Relaxed structures from a DFT study of an adlayer of SiH3 on Si-terminated C54-TiSi2(111)

They can include metastable forms and reference structures, such as a clean host or a free molecule. Learned potentials proposed many of the starting structures, and made any amorphous part.

A slab (H30Si58Ti24), relaxed in rev-vdW-DF2 with the first 30 atoms held:
112
Lattice="11.8869 0 0 -3.2621 11.4608 0 0 0 25" pbc="T T F"
Si 0.07 2.651 6
Si 6.014 2.651 6
Si 2.945 6.471 6
Si 8.889 6.471 6
Si -0.123 10.292 6
Si 5.82 10.292 6
Si 3.042 1.896 6.934
Si 8.986 1.896 6.934
Si -0.026 5.716 6.934
Si 5.917 5.716 6.934
Si 2.849 9.536 6.934
Si 8.792 9.536 6.934
Ti 5.072 0.384 7.256
Ti 11.016 0.384 7.256
Ti 2.004 4.204 7.256
Ti 7.947 4.204 7.256
Ti -1.065 8.024 7.256
Ti 4.879 8.024 7.256
Ti -0.968 3.448 8.19
Ti 4.975 3.448 8.19
Ti 1.907 7.269 8.19
Ti 7.85 7.269 8.19
Ti -1.162 11.089 8.19
Ti 4.782 11.089 8.19
Si 1.062 1.936 8.512
Si 7.005 1.936 8.512
Si 3.937 5.757 8.512
Si 9.88 5.757 8.512
Si 0.868 9.577 8.512
Si 6.812 9.577 8.512
Si 3.974 1.209 9.42
Si 9.928 1.224 9.439
Si 0.91 5.028 9.443
Si 6.848 5.048 9.39
Si -2.152 8.861 9.426
Si 3.794 8.857 9.416
Si 8.869 3.461 9.645
Si 2.92 3.449 9.718
Si 5.799 7.307 9.74
Si 2.718 11.111 9.706
Si 8.673 11.106 9.747
Si -0.158 7.275 9.75
Si 5.876 2.683 10.543
Si -0.003 2.661 10.639
Si 8.8 6.506 10.595
Si 2.885 6.571 10.575
Si -0.24 10.319 10.555
Si 5.795 10.438 10.666
Ti 2.048 1.137 11.118
Ti 7.895 1.211 11.071
Ti 4.921 4.969 11.091
Ti 1.808 8.843 11.082
Ti 7.772 8.796 11.074
Ti -1.067 4.973 11.19
Ti 7.779 4.194 11.777
Ti 5.06 0.407 11.957
Ti 10.948 0.496 11.984
Ti 1.936 4.135 12.001
Ti -1.169 8.034 12.045
Ti 4.78 7.957 12.037
Si 9.761 2.712 12.068
Si 6.869 6.516 12.14
Si 3.786 10.285 12.109
Si 3.96 2.658 12.173
Si 0.997 6.524 12.225
Si -2.288 10.392 12.223
H -1.149 6.106 12.676
Si 3.365 6.027 12.967
Si 6.489 9.769 12.968
Si -0.029 10.384 13.015
Si 6.207 2.698 13.089
Si -0.131 3.2 13.205
Si 9.193 5.572 13.292
Si 8.464 7.918 13.434
H 8.07 4.269 13.569
H 1.76 3.402 13.727
H 5.166 0.389 13.912
H 11.024 0.931 13.92
H 5.296 8.264 13.898
H -1.01 8.096 13.997
Si 3.219 11.046 14.203
Si 0.404 7.441 14.298
Si 2.853 4.359 14.524
H 9.758 5.368 14.67
Si 4.47 7.109 14.674
Si 7.193 11.149 14.669
H 7.392 0.527 14.906
H 1.258 8.511 14.887
H 3.87 3.465 15.143
H 2.082 0.885 15.179
H 2.762 10.006 15.172
H 5.541 6.312 15.33
Si -0.466 11.031 15.262
H -0.016 6.489 15.372
Si 6.424 2.895 15.457
H 8.345 10.647 15.467
H 9.407 0.225 15.58
Si -0.571 3.191 15.552
H 1.947 4.866 15.602
H 3.649 7.832 15.69
H 9.908 2.741 15.753
H 6.139 4.317 15.831
Si 8.043 7.82 15.768
H 7.839 2.625 15.852
H -1.334 10.049 15.982
H 0.771 11.234 16.079
H 0.333 2.193 16.215
H -0.391 4.5 16.246
H 7.845 6.388 16.154
H 6.824 8.579 16.202
H 5.527 2.005 16.265
H 9.217 8.349 16.526

A slab (H30Si58Ti24), relaxed in rev-vdW-DF2 with the first 30 atoms held:
112
Lattice="11.8869 0 0 -3.2621 11.4608 0 0 0 25" pbc="T T F"
Si 0.07 2.651 6
Si 6.014 2.651 6
Si 2.945 6.471 6
Si 8.889 6.471 6
Si -0.123 10.292 6
Si 5.82 10.292 6
Si 3.042 1.896 6.934
Si 8.986 1.896 6.934
Si -0.026 5.716 6.934
Si 5.917 5.716 6.934
Si 2.849 9.536 6.934
Si 8.792 9.536 6.934
Ti 5.072 0.384 7.256
Ti 11.016 0.384 7.256
Ti 2.004 4.204 7.256
Ti 7.947 4.204 7.256
Ti -1.065 8.024 7.256
Ti 4.879 8.024 7.256
Ti -0.968 3.448 8.19
Ti 4.975 3.448 8.19
Ti 1.907 7.269 8.19
Ti 7.85 7.269 8.19
Ti -1.162 11.089 8.19
Ti 4.782 11.089 8.19
Si 1.062 1.936 8.512
Si 7.005 1.936 8.512
Si 3.937 5.757 8.512
Si 9.88 5.757 8.512
Si 0.868 9.577 8.512
Si 6.812 9.577 8.512
Si 3.969 1.212 9.431
Si 9.916 1.224 9.438
Si 6.855 5.044 9.404
Si -2.147 8.861 9.428
Si 3.804 8.866 9.431
Si 0.906 5.029 9.454
Si 2.933 3.452 9.727
Si 8.867 3.466 9.653
Si 5.807 7.296 9.731
Si 2.717 11.111 9.72
Si 8.675 11.11 9.717
Si -0.161 7.282 9.76
Si 2.861 6.559 10.526
Si -0.01 2.669 10.568
Si 5.878 2.694 10.556
Si 8.844 6.497 10.649
Si -0.225 10.332 10.574
Si 5.769 10.41 10.652
Ti 7.889 1.196 11.079
Ti 4.905 4.986 11.091
Ti 1.823 8.835 11.123
Ti 7.768 8.793 11.068
Ti 2.033 1.168 11.176
Ti -1.053 4.942 11.26
Ti 7.805 4.175 11.797
Ti 10.952 0.46 11.927
Ti 5.039 0.41 11.969
Ti 1.984 4.178 11.989
Ti 4.79 7.965 11.998
Ti -1.172 8.084 12.031
Si 9.763 2.656 12.074
Si 3.994 2.693 12.204
Si 0.87 6.51 12.205
Si 6.887 6.497 12.173
Si 3.766 10.288 12.216
Si -2.276 10.375 12.151
Si 3.243 6.211 12.898
Si 6.449 9.741 12.943
Si 6.27 2.625 13.101
Si 0.08 2.772 13.076
H -1.07 5.055 13.096
Si -0.09 10.44 13.073
Si 9.274 5.602 13.33
Si 8.477 7.95 13.406
H 8.275 4.224 13.546
H 11.216 0.699 13.825
H 1.829 3.588 13.761
H 5.378 8.237 13.809
H 5.047 0.423 13.902
H -1.035 8.152 13.992
Si 0.297 7.356 14.298
Si 2.968 10.93 14.293
Si 2.898 4.569 14.525
Si 6.829 11.334 14.535
Si 4.54 7.081 14.601
H 9.534 5.498 14.809
H 8.982 0.754 14.958
H 1.219 8.305 14.97
H 3.95 3.714 15.147
H 2.284 9.891 15.12
H 7.044 0.304 15.217
H 5.604 6.228 15.201
H -0.21 6.368 15.298
Si -0.57 11.007 15.343
H -2.031 11.306 15.441
Si 6.565 2.901 15.451
Si -0.209 2.964 15.453
H 1.991 5.084 15.599
H 3.445 0.788 15.713
H 6.426 4.365 15.733
H 3.82 7.858 15.658
Si 8.059 8.037 15.745
H 7.605 10.86 15.716
H 7.971 2.536 15.816
H -0.425 4.365 15.914
H 10.534 2.149 15.963
H 1.043 2.447 16.097
H 6.681 8.517 16.077
H 8.203 6.661 16.309
H 5.624 2.162 16.354
H 9.039 8.939 16.424
H -0.255 9.945 16.352

A slab (H36Si60Ti24), relaxed in rev-vdW-DF2 with the first 30 atoms held:
120
Lattice="11.8869 0 0 -3.2621 11.4608 0 0 0 25" pbc="T T F"
Si 0.07 2.651 6
Si 6.014 2.651 6
Si 2.945 6.471 6
Si 8.889 6.471 6
Si -0.123 10.292 6
Si 5.82 10.292 6
Si 3.042 1.896 6.934
Si 8.986 1.896 6.934
Si -0.026 5.716 6.934
Si 5.917 5.716 6.934
Si 2.849 9.536 6.934
Si 8.792 9.536 6.934
Ti 5.072 0.384 7.256
Ti 11.016 0.384 7.256
Ti 2.004 4.204 7.256
Ti 7.947 4.204 7.256
Ti -1.065 8.024 7.256
Ti 4.879 8.024 7.256
Ti -0.968 3.448 8.19
Ti 4.975 3.448 8.19
Ti 1.907 7.269 8.19
Ti 7.85 7.269 8.19
Ti -1.162 11.089 8.19
Ti 4.782 11.089 8.19
Si 1.062 1.936 8.512
Si 7.005 1.936 8.512
Si 3.937 5.757 8.512
Si 9.88 5.757 8.512
Si 0.868 9.577 8.512
Si 6.812 9.577 8.512
Si 3.988 1.221 9.441
Si 9.955 1.229 9.441
Si 0.902 5.023 9.433
Si 6.894 5.03 9.447
Si 3.791 8.821 9.438
Si -2.127 8.829 9.468
Si 2.676 11.107 9.61
Si 2.91 3.452 9.665
Si 8.859 3.456 9.691
Si -0.117 7.246 9.702
Si 5.81 7.271 9.73
Si 8.69 11.073 9.665
Si 2.805 6.507 10.628
Si -0.216 10.352 10.64
Si 5.864 2.646 10.693
Si 0.023 2.693 10.695
Si 5.872 10.316 10.699
Si 8.807 6.473 10.765
Ti 4.853 4.988 11.021
Ti 2.002 1.167 11.14
Ti 7.982 1.158 11.124
Ti 1.781 8.838 11.134
Ti -1.037 5.002 11.236
Ti 7.818 8.783 11.205
Ti 4.996 0.361 11.821
Ti 10.957 0.437 11.783
Ti 1.879 4.26 11.796
Si 3.794 10.314 11.792
Ti 7.79 4.113 11.898
Ti 4.657 7.939 11.87
Ti -1.086 8.073 11.852
Si 9.887 2.69 12.025
Si 3.861 2.78 12.191
Si 6.732 6.459 12.162
Si 0.929 6.564 12.194
Si -2.21 10.325 12.157
Si 3.6 5.616 13.183
Si 6.891 1.926 13.324
Si 0.524 9.659 13.284
Si 5.761 4.305 13.419
H 3.93 7.196 13.389
H 7.244 11.259 13.434
Si 3.229 0.629 13.541
H 5.525 1.016 13.462
H 1.554 3.676 13.527
Si 9.52 5.249 13.468
Si 6.454 8.533 13.459
Si 9.06 0.55 13.563
Si 0.823 0.855 13.612
Si 0.06 4.337 13.628
H -1.305 7.667 13.608
Si 8.941 8.151 13.558
H 4.587 3.071 13.704
H 8.335 4.105 13.65
Si 2.87 8.968 13.685
H -2.171 10.708 13.907
H 8.575 6.645 13.986
H -0.516 3.111 14.315
H 3.208 10.317 14.292
H 5.248 10.818 14.307
H 9.411 1.528 14.659
H 6.043 4.704 14.847
H 0.301 5.286 14.769
H 3.545 1.185 14.907
H 2.792 8.085 14.91
H 9.073 8.766 14.922
Si 3.49 5.385 15.55
Si 0.37 9.271 15.625
Si 6.862 1.829 15.709
Si 6.437 8.81 15.806
Si 0.661 1.373 15.928
H 3.661 3.945 15.917
Si 9.653 5.26 15.86
H 0.545 7.813 15.896
H 2.167 5.843 16.073
H -0.99 9.682 16.095
H 7.246 0.473 16.205
H 5.478 2.131 16.191
H 1.369 2.667 16.16
H 4.575 6.184 16.2
H 7.218 10.04 16.151
H 11.121 1.48 16.35
H 7.801 2.848 16.262
H 8.239 5.343 16.34
H -1.525 6.511 16.264
H 5.023 8.978 16.26
H 1.385 10.062 16.389
H 10.317 4.074 16.476
H 7.049 7.637 16.501
H 1.337 0.298 16.712

A slab (H36Si60Ti24), relaxed in rev-vdW-DF2 with the first 30 atoms held:
120
Lattice="11.8869 0 0 -3.2621 11.4608 0 0 0 25" pbc="T T F"
Si 0.07 2.651 6
Si 6.014 2.651 6
Si 2.945 6.471 6
Si 8.889 6.471 6
Si -0.123 10.292 6
Si 5.82 10.292 6
Si 3.042 1.896 6.934
Si 8.986 1.896 6.934
Si -0.026 5.716 6.934
Si 5.917 5.716 6.934
Si 2.849 9.536 6.934
Si 8.792 9.536 6.934
Ti 5.072 0.384 7.256
Ti 11.016 0.384 7.256
Ti 2.004 4.204 7.256
Ti 7.947 4.204 7.256
Ti -1.065 8.024 7.256
Ti 4.879 8.024 7.256
Ti -0.968 3.448 8.19
Ti 4.975 3.448 8.19
Ti 1.907 7.269 8.19
Ti 7.85 7.269 8.19
Ti -1.162 11.089 8.19
Ti 4.782 11.089 8.19
Si 1.062 1.936 8.512
Si 7.005 1.936 8.512
Si 3.937 5.757 8.512
Si 9.88 5.757 8.512
Si 0.868 9.577 8.512
Si 6.812 9.577 8.512
Si 3.999 1.204 9.446
Si 9.943 1.204 9.445
Si 0.93 5.024 9.445
Si 6.874 5.024 9.446
Si -2.138 8.844 9.446
Si 3.805 8.845 9.446
Si 2.944 3.445 9.693
Si 8.888 3.444 9.694
Si -0.124 7.265 9.693
Si 5.819 7.265 9.693
Si 2.75 11.085 9.693
Si 8.694 11.085 9.693
Si -0.029 2.665 10.697
Si 5.914 2.665 10.696
Si 2.845 6.486 10.695
Si 8.79 6.485 10.697
Si -0.223 10.306 10.696
Si 5.721 10.305 10.696
Ti 2.018 1.167 11.159
Ti 7.962 1.167 11.158
Ti -1.05 4.987 11.159
Ti 4.893 4.987 11.158
Ti 1.824 8.808 11.158
Ti 7.769 8.807 11.158
Ti 4.916 0.385 11.831
Ti 10.86 0.384 11.831
Ti 1.849 4.206 11.831
Ti 7.791 4.203 11.832
Ti -1.22 8.025 11.831
Ti 4.722 8.024 11.831
Si 3.891 2.731 12.098
Si 9.835 2.729 12.101
Si 6.766 6.55 12.099
Si 0.823 6.551 12.1
Si -2.246 10.37 12.101
Si 3.698 10.371 12.098
Si 0.676 1.29 13.365
Si 6.621 1.299 13.361
Si 3.551 5.123 13.361
Si 9.496 5.107 13.365
Si 0.482 8.938 13.363
Si 6.427 8.931 13.363
H 4.618 0.016 13.591
H 10.555 0.006 13.588
Si 9.01 0.648 13.619
Si 3.069 0.651 13.621
H 1.553 3.835 13.591
H 7.485 3.828 13.59
Si 0.003 4.468 13.621
Si 5.941 4.472 13.62
H -1.52 7.65 13.59
H 4.42 7.653 13.59
Si 2.874 8.294 13.62
Si 8.819 8.287 13.62
H -0.508 3.23 14.361
H 5.422 3.239 14.362
H 2.356 7.06 14.361
H 8.306 7.05 14.361
H -0.706 10.876 14.362
H 5.231 10.874 14.36
H 3.332 1.637 14.729
H 9.275 1.633 14.728
H 0.264 5.454 14.73
H 6.206 5.458 14.727
H 3.139 9.28 14.728
H 9.081 9.273 14.729
Si 0.635 1.385 15.747
Si 6.582 1.403 15.742
Si 3.513 5.228 15.742
Si 9.456 5.208 15.747
Si 0.442 9.037 15.745
Si 6.388 9.036 15.744
H 5.161 1.471 16.198
H 11.1 1.459 16.2
H 1.363 2.609 16.2
H 7.304 2.633 16.19
H 2.092 5.292 16.198
H 8.035 5.277 16.201
H -1.707 6.435 16.196
H 4.232 6.46 16.189
H -0.979 9.104 16.199
H 4.968 9.105 16.2
H 1.163 10.266 16.195
H 7.111 10.265 16.191
H 1.272 0.178 16.356
H 7.227 0.203 16.355
H 4.161 4.03 16.356
H 10.099 4.005 16.358
H 1.086 7.835 16.356
H 7.033 7.835 16.357

A slab (H39Si61Ti24), relaxed in rev-vdW-DF2 with the first 30 atoms held:
124
Lattice="11.8869 0 0 -3.2621 11.4608 0 0 0 25" pbc="T T F"
Si 0.07 2.651 6
Si 6.014 2.651 6
Si 2.945 6.471 6
Si 8.889 6.471 6
Si -0.123 10.292 6
Si 5.82 10.292 6
Si 3.042 1.896 6.934
Si 8.986 1.896 6.934
Si -0.026 5.716 6.934
Si 5.917 5.716 6.934
Si 2.849 9.536 6.934
Si 8.792 9.536 6.934
Ti 5.072 0.384 7.256
Ti 11.016 0.384 7.256
Ti 2.004 4.204 7.256
Ti 7.947 4.204 7.256
Ti -1.065 8.024 7.256
Ti 4.879 8.024 7.256
Ti -0.968 3.448 8.19
Ti 4.975 3.448 8.19
Ti 1.907 7.269 8.19
Ti 7.85 7.269 8.19
Ti -1.162 11.089 8.19
Ti 4.782 11.089 8.19
Si 1.062 1.936 8.512
Si 7.005 1.936 8.512
Si 3.937 5.757 8.512
Si 9.88 5.757 8.512
Si 0.868 9.577 8.512
Si 6.812 9.577 8.512
Si 3.971 1.231 9.376
Si 9.934 1.23 9.413
Si 0.926 5.03 9.443
Si -2.149 8.815 9.429
Si 6.873 5.032 9.46
Si 3.777 8.796 9.467
Si 2.68 11.126 9.594
Si 2.933 3.468 9.672
Si 8.854 3.496 9.718
Si -0.113 7.256 9.745
Si 8.685 11.093 9.673
Si 5.807 7.287 9.767
Si -0.007 2.67 10.6
Si 5.91 2.673 10.618
Si -0.195 10.335 10.618
Si 5.88 10.406 10.647
Si 8.85 6.483 10.738
Si 2.797 6.476 10.77
Ti 7.9 1.159 11.027
Ti 2.066 1.175 11.069
Ti 4.887 4.955 11.108
Ti 7.788 8.823 11.146
Ti 1.778 8.789 11.195
Ti -1.009 4.971 11.295
Si 3.783 10.315 11.741
Ti 4.907 0.335 11.768
Ti 1.846 4.15 11.822
Ti 10.985 0.428 11.861
Ti -1.147 8.056 11.892
Si 9.838 2.649 12.021
Ti 7.806 4.126 12.014
Si -2.183 10.318 11.957
Si 3.953 2.703 12.123
Ti 4.814 7.988 12.069
Si 6.843 6.478 12.167
Si 0.868 6.444 12.548
H 8.002 0.883 12.841
H 2.489 0.96 12.949
Si 3.533 5.598 13.098
Si 0.475 9.808 13.146
Si 6.58 1.668 13.191
Si 6.484 9.859 13.215
Si 0.006 2.811 13.422
H 6.822 11.45 13.357
H 5.498 0.406 13.475
Si 1.017 0.595 13.519
Si 5.604 3.988 13.479
H -1.666 7.777 13.64
Si 8.759 8.514 13.569
Si 9.511 5.315 13.674
Si 2.76 8.875 13.651
H 4.402 8.109 13.834
H 8.136 7.246 14.128
Si 2.259 3.51 14.17
H 3.224 10.138 14.34
Si 8.507 3.232 14.385
H 9.196 1.911 14.535
H 3.463 6.01 14.538
H 9.953 3.967 14.644
H 6.232 5.789 14.567
H 6.911 1.505 14.663
Si 5.619 7.173 14.651
H 8.984 9.413 14.747
H 2.928 2.296 14.755
H 2.487 7.97 14.83
H 1.375 0.184 14.905
Si 0.725 6.616 14.955
H -0.303 5.544 15.19
H 6.672 8.043 15.246
H 1.825 4.264 15.39
H 0.091 7.894 15.39
Si 5.942 10.303 15.518
Si 0.404 10.426 15.46
H 8.681 0.242 15.587
H 3.73 0.457 15.553
H 7.886 3.512 15.719
Si 5.178 3.713 15.842
H 4.607 7.055 15.754
Si -0.147 2.493 15.861
Si 9.188 6.174 15.908
H 1.806 6.307 15.943
H 10.778 1.365 16.043
H 9.727 7.549 16.12
H 4.886 9.418 16.092
H -0.867 9.954 16.091
H 5.205 2.269 16.222
H 3.845 4.274 16.215
H 1.556 9.869 16.232
H 7.741 6.178 16.287
H 7.179 10.212 16.357
H 1.148 2.045 16.461
H -0.617 3.687 16.617
H 6.178 4.467 16.65
H 9.867 5.252 16.871

A slab (H39Si61Ti24), relaxed in rev-vdW-DF2 with the first 30 atoms held:
124
Lattice="11.8869 0 0 -3.2621 11.4608 0 0 0 25" pbc="T T F"
Si 0.07 2.651 6
Si 6.014 2.651 6
Si 2.945 6.471 6
Si 8.889 6.471 6
Si -0.123 10.292 6
Si 5.82 10.292 6
Si 3.042 1.896 6.934
Si 8.986 1.896 6.934
Si -0.026 5.716 6.934
Si 5.917 5.716 6.934
Si 2.849 9.536 6.934
Si 8.792 9.536 6.934
Ti 5.072 0.384 7.256
Ti 11.016 0.384 7.256
Ti 2.004 4.204 7.256
Ti 7.947 4.204 7.256
Ti -1.065 8.024 7.256
Ti 4.879 8.024 7.256
Ti -0.968 3.448 8.19
Ti 4.975 3.448 8.19
Ti 1.907 7.269 8.19
Ti 7.85 7.269 8.19
Ti -1.162 11.089 8.19
Ti 4.782 11.089 8.19
Si 1.062 1.936 8.512
Si 7.005 1.936 8.512
Si 3.937 5.757 8.512
Si 9.88 5.757 8.512
Si 0.868 9.577 8.512
Si 6.812 9.577 8.512
Si 3.979 1.227 9.375
Si 9.939 1.238 9.421
Si 0.931 5.016 9.431
Si 6.868 5.026 9.45
Si -2.154 8.829 9.421
Si 3.777 8.811 9.462
Si 2.698 11.128 9.61
Si 2.929 3.466 9.679
Si 8.864 3.49 9.739
Si -0.117 7.261 9.725
Si 5.785 7.288 9.74
Si 8.663 11.109 9.651
Si -0.023 2.679 10.639
Si 5.936 2.67 10.635
Si -0.171 10.321 10.614
Si 5.856 10.42 10.623
Si 8.813 6.52 10.672
Si 2.812 6.462 10.81
Ti 2.067 1.152 11.028
Ti 7.927 1.188 11.069
Ti 4.885 4.935 11.118
Ti -1.047 5.03 11.124
Ti 7.754 8.834 11.111
Ti 1.801 8.775 11.191
Ti 4.897 0.314 11.78
Ti 1.819 4.103 11.848
Si 3.793 10.336 11.8
Ti 10.976 0.412 11.88
Ti -1.176 8.014 11.905
Si -2.187 10.314 11.873
Ti 7.868 4.156 12.043
Si 3.951 2.686 12.121
Si 9.949 2.739 12.149
Si 6.814 6.468 12.103
Ti 4.83 8.009 12.067
Si 0.855 6.426 12.452
H 2.555 0.866 12.88
H 8.012 0.967 12.894
Si 3.543 5.458 13.141
Si 0.509 9.735 13.163
Si 6.444 9.815 13.243
H 6.598 11.43 13.246
Si 6.542 1.617 13.251
H 5.438 0.352 13.494
Si 1.101 0.492 13.532
Si 5.662 3.953 13.497
Si 8.789 8.65 13.482
Si 9.176 5.829 13.584
Si -0.046 2.554 13.705
H -1.567 7.976 13.68
Si 2.756 8.799 13.692
H 4.311 8.026 13.792
H 8.186 7.172 13.866
Si 2.242 3.337 14.191
H 3.208 10.04 14.428
Si 8.691 3.322 14.512
H 3.478 6.021 14.526
H 9.015 1.86 14.601
H 6.239 5.737 14.555
Si 5.704 7.158 14.576
H 6.824 1.434 14.716
H 2.973 2.128 14.714
Si 0.624 6.402 14.828
H 2.448 7.853 14.827
H 8.936 9.308 14.813
H -0.321 5.235 14.884
H -1.704 11.448 14.854
H 9.975 3.889 15.068
H 6.845 7.935 15.163
H -0.1 7.581 15.391
H 1.868 4.037 15.459
Si 0.409 10.21 15.516
H 8.752 0.186 15.636
H 7.74 3.555 15.649
Si 6.072 10.273 15.573
H 3.823 0.226 15.699
H 4.713 7.122 15.704
H 1.722 6.09 15.793
Si 5.181 3.717 15.86
Si 9.216 6.203 15.993
Si -0.183 2.372 16.114
H -0.906 9.773 16.079
H 3.828 4.255 16.185
H 9.454 7.66 16.225
H 5.106 9.355 16.244
H 5.221 2.28 16.265
H 1.493 9.532 16.29
H 7.371 10.256 16.319
H 10.496 1.58 16.491
H 7.837 5.907 16.492
H 1.023 1.631 16.608
H 6.132 4.512 16.688
H -0.221 3.695 16.798
H 10.189 5.428 16.812

A slab (H39Si61Ti24), relaxed in rev-vdW-DF2 with the first 30 atoms held:
124
Lattice="11.8869 0 0 -3.2621 11.4608 0 0 0 25" pbc="T T F"
Si 0.07 2.651 6
Si 6.014 2.651 6
Si 2.945 6.471 6
Si 8.889 6.471 6
Si -0.123 10.292 6
Si 5.82 10.292 6
Si 3.042 1.896 6.934
Si 8.986 1.896 6.934
Si -0.026 5.716 6.934
Si 5.917 5.716 6.934
Si 2.849 9.536 6.934
Si 8.792 9.536 6.934
Ti 5.072 0.384 7.256
Ti 11.016 0.384 7.256
Ti 2.004 4.204 7.256
Ti 7.947 4.204 7.256
Ti -1.065 8.024 7.256
Ti 4.879 8.024 7.256
Ti -0.968 3.448 8.19
Ti 4.975 3.448 8.19
Ti 1.907 7.269 8.19
Ti 7.85 7.269 8.19
Ti -1.162 11.089 8.19
Ti 4.782 11.089 8.19
Si 1.062 1.936 8.512
Si 7.005 1.936 8.512
Si 3.937 5.757 8.512
Si 9.88 5.757 8.512
Si 0.868 9.577 8.512
Si 6.812 9.577 8.512
Si 4.019 1.185 9.428
Si 9.971 1.243 9.429
Si 0.918 4.987 9.426
Si -2.162 8.827 9.417
Si 6.857 5.047 9.47
Si 3.783 8.829 9.467
Si 2.903 3.441 9.659
Si 8.856 3.469 9.681
Si -0.153 7.263 9.691
Si 2.747 11.128 9.726
Si 8.664 11.091 9.669
Si 5.788 7.309 9.775
Si 2.744 6.427 10.407
Si 5.798 10.426 10.632
Si -0.021 2.679 10.702
Si 5.933 2.693 10.721
Si -0.154 10.318 10.652
Si 8.794 6.493 10.762
Ti 2.001 1.139 11.002
Ti -1.071 4.996 10.964
Ti 7.979 1.26 11.09
Ti 4.807 4.96 11.077
Ti 7.753 8.828 11.156
Ti 1.814 8.723 11.29
Ti -1.179 8.061 11.82
Ti 4.922 0.271 11.947
Ti 10.919 0.413 11.873
Ti 1.863 4.166 11.875
Ti 7.857 4.225 11.874
Si 3.836 2.537 12.018
Si -2.219 10.306 11.954
Si 3.816 10.409 11.995
Ti 4.789 8.085 12.147
Si 9.951 2.818 12.2
Si 6.73 6.487 12.168
Si 0.493 6.317 12.632
Si 2.926 6.415 12.68
H 2.223 1.315 12.944
H 7.8 1.925 12.896
H 5.261 4.675 12.924
H 6.429 11.416 13.161
Si 6.604 9.801 13.269
H -1.756 7.364 13.433
Si 0.402 9.484 13.361
H 0.55 11.083 13.369
Si 6.916 0.73 13.539
Si 3.806 4.305 13.547
Si 1.013 0.52 13.57
H 0.799 3.374 13.62
Si 8.777 8.246 13.562
Si 2.731 8.768 13.835
H 4.479 8.399 13.904
Si -0.359 2.375 13.973
Si 4.863 1.893 14.194
H 8.079 7.05 14.156
Si 8.28 4.304 14.493
H 6.146 5.671 14.575
Si 5.466 7.013 14.591
H 9.14 9.115 14.728
H 7.628 0.454 14.818
H 2.433 7.599 14.761
H 3.024 9.91 14.782
H -1.677 11.347 14.789
H 9.222 3.206 14.945
Si 0.211 5.964 14.948
H 3.901 4.642 14.992
H -0.85 4.898 15.012
H 6.424 7.865 15.36
Si 6.459 3.18 15.472
H 4.312 6.821 15.534
Si 6.454 10.197 15.621
H 9.807 0.233 15.72
H 1.417 5.461 15.683
H -0.363 7.121 15.692
Si 0.441 9.575 15.776
H 1.108 10.886 16.043
Si 3.629 1.749 16.238
H 5.111 9.809 16.158
H 2.454 0.85 16.345
H 5.551 4.047 16.297
H 9.301 6.907 16.305
H -0.947 9.605 16.333
H 6.976 2.143 16.431
Si -0.416 2.281 16.36
H 3.127 3.148 16.421
Si 8.505 5.651 16.443
H 1.25 8.562 16.507
H 7.527 9.62 16.486
H 0.127 0.959 16.793
H 10.112 2.471 16.934
H 0.503 3.351 16.855
H 7.171 6.032 17.005
H 4.592 1.443 17.336
H 9.192 4.794 17.463
